Relaxed structures from a DFT study of the aqueous cleavage of the Ge-Si bond of GeH-Si at a corner of a ten-atom cage cut from silicon and capped with H, as on a (111) face, with Si elsewhere (a cluster model of SiGe) by water; 3 further explicit waters

They can include metastable forms and fragments. Learned potentials proposed many of the starting structures.

The reactants' complex (1 Ge, 24 H, 4 O and 9 Si atoms, singlet), relaxed in B3LYP-D4 in a continuum of water:
38
pbc="F F F"
Si -0.402 -2.086 1.788
Si 0.177 -2.349 -0.472
Si 2.441 -2.944 -0.65
Si 3.801 -1.293 0.32
Si 3.23 -1.095 2.589
Si 0.974 -0.484 2.815
Si 0.641 1.589 1.77
Ge 1.157 1.386 -0.56
Si -0.177 -0.317 -1.587
Si 3.46 0.76 -0.767
O -3.422 2.028 -2.99
O -3.406 1.04 0.767
O -2.372 3.13 -0.698
O -4.572 0.017 -1.502
H -0.285 -3.389 2.501
H -1.822 -1.64 1.883
H -0.668 -3.419 -1.079
H 2.676 -4.244 0.038
H 2.8 -3.118 -2.085
H 5.233 -1.698 0.202
H 4.091 -0.07 3.243
H 3.471 -2.395 3.275
H 0.627 -0.387 4.264
H -0.764 2.039 1.956
H 1.533 2.613 2.382
H 0.906 2.742 -1.265
H 0.217 -0.448 -3.017
H -1.616 0.046 -1.539
H 4.329 1.806 -0.16
H 3.827 0.639 -2.206
H -2.709 0.47 1.125
H -2.696 2.806 -1.575
H -4.17 -0.839 -1.716
H -3.887 1.279 -2.541
H -2.932 1.787 0.324
H -4.125 2.557 -3.397
H -4.157 0.288 -0.645
H -1.41 3.193 -0.791

The products' complex (1 Ge, 24 H, 4 O and 9 Si atoms, singlet), relaxed in B3LYP-D4 in a continuum of water:
38
pbc="F F F"
Si -1.692 2.239 2.704
Si -2.165 -0.045 2.44
Si -2.602 -0.559 0.185
Si -1.855 1.004 -1.402
Si -0.156 2.524 -0.836
Si 0.198 2.871 1.464
Si 2.063 1.618 2.128
Ge 1.485 -0.669 1.736
Si -0.341 -1.341 3.135
Si -1.23 -0.13 -3.357
O 0.806 -0.599 0.024
O 0.389 -3.14 -0.926
O 2.339 -2.737 -2.82
O 2.777 -0.236 -1.788
H -1.476 2.546 4.146
H -2.864 3.036 2.242
H -3.369 -0.386 3.252
H -4.081 -0.652 0.012
H -2.057 -1.907 -0.127
H -3.049 1.835 -1.743
H -0.551 3.832 -1.436
H 1.122 2.132 -1.485
H 0.464 4.322 1.693
H 3.268 2.009 1.348
H 2.356 1.793 3.576
H 2.678 -1.655 1.706
H -0.638 -2.791 2.974
H 0.012 -1.086 4.558
H -2.313 -1.045 -3.811
H -0.947 0.832 -4.458
H 1.054 -3.089 -1.656
H 3.137 -3.269 -2.681
H 2.54 0.49 -2.385
H -0.009 -0.937 -3.122
H -0.472 -3.204 -1.366
H 0.567 -1.506 -0.292
H 2.039 -0.273 -1.124
H 2.575 -1.826 -2.511

An intermediate (1 Ge, 24 H, 4 O and 9 Si atoms, singlet), relaxed in B3LYP-D4 in a continuum of water:
38
pbc="F F F"
Si 2.681 1.756 1.973
Si 2.253 1.553 -0.324
Si 0.609 3.1 -0.962
Si -1.434 2.777 0.143
Si -0.981 2.927 2.44
Si 0.692 1.454 3.181
Si 0.075 -0.805 3.049
Ge 0.474 -1.814 0.902
Si 1.642 -0.652 -0.857
Si -2.445 0.721 -0.417
O -1.752 -1.179 -3.598
O 1.236 -4.331 -1.996
O -1.304 -2.1 0.252
O -1.342 -3.357 -1.963
H 3.231 3.113 2.249
H 3.697 0.756 2.406
H 3.511 1.835 -1.077
H 1.159 4.46 -0.685
H 0.428 3.002 -2.44
H -2.239 4.004 -0.171
H -2.211 2.654 3.241
H -0.526 4.3 2.81
H 0.959 1.722 4.626
H -1.364 -1.02 3.361
H 0.883 -1.588 4.025
H 0.937 -3.281 1.021
H 2.872 -1.448 -1.128
H 0.781 -0.708 -2.066
H -3.863 1.035 0.013
H -2.594 0.961 -1.914
H -2.026 -0.464 -2.993
H -2.492 -1.269 -4.219
H 1.529 -4.225 -1.076
H 1.876 -3.818 -2.513
H -1.332 -2.636 -0.639
H -1.742 -1.13 0.037
H -0.416 -3.68 -2.073
H -1.462 -2.624 -2.616

A reactant or product on its own (1 Ge, 18 H, 1 O and 9 Si atoms, singlet), relaxed in B3LYP-D4 in a continuum of water:
29
pbc="F F F"
O -0.166 -0.349 -4.635
Ge -0.03 -0.249 -2.797
Si -1.762 -1.623 -1.849
Si -2.094 -1.186 0.434
Si -0.245 -1.829 1.731
Si 1.68 -0.583 1.233
Si 3.421 -1.192 2.681
Si 1.22 1.708 1.439
Si -0.606 2.363 0.116
Si -2.495 1.11 0.727
Si -0.176 2.07 -2.174
H -1.018 0 -4.942
H 1.376 -0.835 -2.569
H -1.447 -3.06 -2.079
H -3.017 -1.302 -2.586
H -3.291 -1.955 0.888
H 0.028 -3.281 1.541
H -0.58 -1.615 3.167
H 2.079 -0.863 -0.175
H 4.656 -0.416 2.386
H 3.733 -2.641 2.558
H 3.014 -0.915 4.084
H 0.9 1.996 2.865
H 2.426 2.503 1.074
H -0.881 3.811 0.354
H -2.821 1.376 2.156
H -3.666 1.526 -0.095
H 1.07 2.779 -2.577
H -1.307 2.649 -2.952
